Relaxed surfaces of SbLi4NaTe2Cs2 (R3m)

Miller indices refer to the conventional cell with roughly a = 4.7 Å, c = 42.0 Å. A slab's termination, or an adsorbate's site, needn't be the most stable one. Unless it was free, the lattice is the bulk crystal's, which may come from another functional.

A (0001) slab (4 Cs, 8 Li, 2 Na, 2 Sb and 4 Te atoms), relaxed in r2SCAN+rVV10 with the first 8 atoms held:
20
Lattice="4.6824 0 0 0 8.1102 0 0 0 31.0942" pbc="T T F"
Cs 0 0 13.64
Cs 2.341 4.055 13.64
Li 0 2.703 16.093
Li 2.341 6.758 16.093
Sb 2.341 1.352 16.617
Sb 0 5.407 16.617
Li 0 0 17.395
Li 2.341 4.055 17.395
Cs 0 0.19 8.342
Li 0 5.32 10.594
Te 2.341 6.779 10.684
Li 2.341 1.418 10.913
Te 0 2.686 10.957
Na 0 2.754 18.811
Na 2.341 6.712 18.869
Li 2.341 1.318 19.699
Li 0 5.451 20.084
Te 0 0.024 20.432
Te 2.341 4.027 20.537
Cs 0 2.574 22.902
